Relaxed surfaces of La2NiRhO6 (P21/c)

Miller indices refer to the conventional cell with roughly a = 5.6 Å, b = 5.7 Å, c = 9.7 Å, beta = 125.1°. A slab's termination, or an adsorbate's site, needn't be the most stable one. Unless it was free, the lattice is the bulk crystal's, which may come from another functional.

A (001) slab (32 La, 16 Ni, 96 O and 16 Rh atoms), relaxed in r2SCAN:
160
Lattice="5.6178 0 0 0 22.239 0 0 0 31.2913" pbc="T T F"
O 2.574 14.494 7.736
O 5.516 16.497 7.699
O 2.665 19.775 7.711
O 5.492 21.716 7.76
La 0.32 19.445 8.027
La 0.29 14.078 8.101
La 3.081 16.661 8.063
La 3.039 22.079 8.091
O 1.465 12.302 9.305
O 4.404 1.584 9.363
O 1.744 1.142 9.494
O 1.359 6.854 9.479
O 4.496 12.79 9.495
O 1.674 17.84 9.508
O 4.5 18.41 9.521
Rh 5.6 0.084 9.711
Ni 2.793 13.826 9.691
Rh 5.584 11.137 9.811
Rh 5.609 16.727 9.775
Ni 2.821 19.469 9.784
Ni 2.862 2.788 9.875
Rh 0.023 5.646 9.911
Ni 2.711 8.357 9.9
O 4.183 6.974 10.041
O 3.934 15.568 10.041
O 1.152 20.665 10.013
O 4.253 4.282 10.113
O 1.127 15.051 10.103
O 3.969 21.136 10.074
O 1.4 4.12 10.221
O 1.239 9.662 10.221
O 4.064 9.856 10.208
La 2.756 5.556 11.644
O 0.113 0.443 11.694
La 5.546 2.823 11.651
La 5.406 8.422 11.709
La 2.597 11.084 11.693
O 0.042 11.601 11.729
O 2.851 13.487 11.712
O 2.943 2.306 11.76
O 0.215 5.975 11.814
O 2.616 7.958 11.814
La 5.322 14 11.761
La 2.518 16.641 11.781
O 0.092 17.148 11.767
O 2.868 19.059 11.766
La 5.366 19.515 11.772
La 2.556 22.178 11.802
O 4.07 4.374 13.287
O 3.977 9.964 13.324
O 3.975 15.523 13.331
O 1.24 3.879 13.406
O 1.184 15.027 13.392
O 1.191 20.597 13.384
O 4.008 21.076 13.359
O 1.157 9.486 13.465
Ni 0.012 0.008 13.692
Rh 2.874 2.774 13.68
Ni 0.063 5.513 13.709
Rh 2.787 8.343 13.707
Ni 5.617 11.103 13.684
Rh 2.804 13.872 13.665
Ni 5.615 16.67 13.708
Rh 2.824 19.444 13.715
O 1.674 1.14 14.023
O 4.464 1.632 14.037
O 4.407 7.192 13.966
O 1.637 12.237 14.01
O 4.425 12.752 14.001
O 4.435 18.32 14.04
O 1.616 6.712 14.106
O 1.654 17.798 14.053
La 3.079 0.059 15.647
O 2.721 3.189 15.626
O 5.541 5.082 15.639
La 3.053 5.587 15.639
La 3.077 11.156 15.626
La 0.27 13.802 15.644
O 2.72 14.304 15.614
La 3.067 16.681 15.637
O 2.695 19.924 15.64
La 0.268 2.706 15.665
La 0.244 8.274 15.652
O 2.732 8.779 15.652
O 5.53 10.672 15.666
O 5.504 16.176 15.652
La 0.258 19.419 15.654
O 5.529 21.797 15.677
O 4.425 7.149 17.186
O 4.463 18.303 17.238
O 1.617 1.11 17.29
O 4.446 1.625 17.281
O 1.598 6.669 17.325
O 1.656 12.229 17.254
O 4.483 12.721 17.269
O 1.626 17.781 17.252
Ni 2.808 2.758 17.608
Rh 5.596 5.518 17.585
Ni 2.872 8.348 17.583
Rh 0.065 11.087 17.611
Ni 2.821 13.854 17.599
Rh 0.015 16.657 17.577
Ni 2.806 19.431 17.583
Rh 5.613 22.228 17.626
O 3.966 4.375 17.827
O 4.048 9.982 17.885
O 1.199 15.024 17.932
O 4 15.503 17.908
O 3.993 21.074 17.9
O 1.168 3.897 17.967
O 1.261 9.487 18.004
O 1.166 20.577 17.96
O 5.425 5.904 19.478
O 3.023 7.887 19.477
O 0.134 11.556 19.531
La 5.365 13.922 19.489
La 2.557 16.586 19.519
O 0.059 17.041 19.525
O 2.901 18.952 19.524
La 5.327 19.459 19.51
La 2.513 22.101 19.531
O 0.042 0.375 19.579
O 2.851 2.26 19.562
La 5.406 2.777 19.598
La 2.597 5.439 19.582
La 5.564 8.306 19.647
La 2.737 11.038 19.64
O 2.922 13.418 19.598
O 1.255 4.005 21.083
O 4.048 4.199 21.07
O 4.209 9.741 21.07
O 1.444 9.579 21.179
O 1.16 14.964 21.218
O 3.936 21.049 21.188
O 1.375 6.887 21.251
O 3.96 15.435 21.279
O 1.125 20.532 21.251
Ni 5.52 5.504 21.391
Rh 2.832 8.216 21.381
Ni 0.053 11.074 21.416
Rh 2.775 2.725 21.48
Ni 0.012 16.631 21.508
Rh 2.8 19.373 21.516
Ni 5.602 0.035 21.6
Rh 2.791 13.778 21.58
O 1.688 1.072 21.796
O 4.168 7.007 21.812
O 4.553 12.719 21.797
O 1.691 17.69 21.77
O 4.483 18.261 21.784
O 1.595 12.277 21.928
O 4.274 1.559 21.987
La 0.23 14.022 23.2
La 0.272 19.44 23.228
La 3.099 22.023 23.19
La 3.129 16.655 23.264
O 2.683 14.384 23.531
O 5.474 16.325 23.581
O 2.707 19.603 23.592
O 5.383 21.606 23.555
